Relaxed surfaces of Al7Ga2 (R-3m)

Miller indices refer to the conventional cell with roughly a = 2.8 Å, c = 62.9 Å. A slab's termination, or an adsorbate's site, needn't be the most stable one. Unless it was free, the lattice is the bulk crystal's, which may come from another functional.

A (0001) slab with Cl added as an adsorbate (28 Al, 1 Cl and 8 Ga atoms), relaxed in r2SCAN with the first 28 atoms held:
37
Lattice="5.6835 0 0 -2.8418 4.9221 0 0 0 32.272" pbc="T T F"
Ga 0 0 5.666
Ga 2.842 0 5.666
Ga -1.421 2.461 5.666
Ga 1.421 2.461 5.666
Al 1.421 0.82 8.018
Al 4.263 0.82 8.018
Al 0 3.281 8.018
Al 2.842 3.281 8.018
Al 0 1.641 10.306
Al 2.842 1.641 10.306
Al -1.421 4.102 10.306
Al 1.421 4.102 10.306
Al 0 0 12.599
Al 2.842 0 12.599
Al -1.421 2.461 12.599
Al 1.421 2.461 12.599
Al 1.421 0.82 14.886
Al 4.263 0.82 14.886
Al 0 3.281 14.886
Al 2.842 3.281 14.886
Al 0 1.641 17.173
Al 2.842 1.641 17.173
Al -1.421 4.102 17.173
Al 1.421 4.102 17.173
Al 0 0 19.466
Al 2.842 0 19.466
Al -1.421 2.461 19.466
Al 1.421 2.461 19.466
Al 4.288 0.801 21.795
Al 1.425 0.852 21.795
Al -0.03 3.269 21.795
Al 2.842 3.281 21.813
Ga 3.017 1.643 24.127
Ga 1.335 3.949 24.127
Ga -1.51 4.252 24.127
Ga 0 1.641 24.913
Cl 0 1.641 27.09

A (0001) slab with Cl added as an adsorbate (28 Al, 1 Cl and 8 Ga atoms), relaxed in r2SCAN with the first 28 atoms held:
37
Lattice="5.6835 0 0 -2.8418 4.9221 0 0 0 32.272" pbc="T T F"
Ga 0 0 5.666
Ga 2.842 0 5.666
Ga -1.421 2.461 5.666
Ga 1.421 2.461 5.666
Al 1.421 0.82 8.018
Al 4.263 0.82 8.018
Al 0 3.281 8.018
Al 2.842 3.281 8.018
Al 0 1.641 10.306
Al 2.842 1.641 10.306
Al -1.421 4.102 10.306
Al 1.421 4.102 10.306
Al 0 0 12.599
Al 2.842 0 12.599
Al -1.421 2.461 12.599
Al 1.421 2.461 12.599
Al 1.421 0.82 14.886
Al 4.263 0.82 14.886
Al 0 3.281 14.886
Al 2.842 3.281 14.886
Al 0 1.641 17.173
Al 2.842 1.641 17.173
Al -1.421 4.102 17.173
Al 1.421 4.102 17.173
Al 0 0 19.466
Al 2.842 0 19.466
Al -1.421 2.461 19.466
Al 1.421 2.461 19.466
Al -0.002 3.28 21.743
Al 4.276 0.837 21.781
Al 2.863 3.285 21.781
Al 1.415 0.817 21.894
Ga 2.961 1.709 24.113
Ga 1.36 4.067 24.056
Ga 0.029 1.664 24.354
Ga -1.386 4.115 24.354
Cl 0.705 0.407 26.419

A (0001) slab (28 Al and 8 Ga atoms), relaxed in r2SCAN with the first 28 atoms held:
36
Lattice="5.6835 0 0 -2.8418 4.9221 0 0 0 32.272" pbc="T T F"
Ga 0 0 5.666
Ga 2.842 0 5.666
Ga -1.421 2.461 5.666
Ga 1.421 2.461 5.666
Al 1.421 0.82 8.018
Al 4.263 0.82 8.018
Al 0 3.281 8.018
Al 2.842 3.281 8.018
Al 0 1.641 10.306
Al 2.842 1.641 10.306
Al -1.421 4.102 10.306
Al 1.421 4.102 10.306
Al 0 0 12.599
Al 2.842 0 12.599
Al -1.421 2.461 12.599
Al 1.421 2.461 12.599
Al 1.421 0.82 14.886
Al 4.263 0.82 14.886
Al 0 3.281 14.886
Al 2.842 3.281 14.886
Al 0 1.641 17.173
Al 2.842 1.641 17.173
Al -1.421 4.102 17.173
Al 1.421 4.102 17.173
Al 0 0 19.466
Al 2.842 0 19.466
Al -1.421 2.461 19.466
Al 1.421 2.461 19.466
Al 1.421 0.822 21.798
Al 4.264 0.82 21.798
Al -0.001 3.281 21.798
Al 2.842 3.281 21.795
Ga 0 1.641 24.186
Ga 2.849 1.641 24.174
Ga -1.425 4.108 24.174
Ga 1.417 4.095 24.174
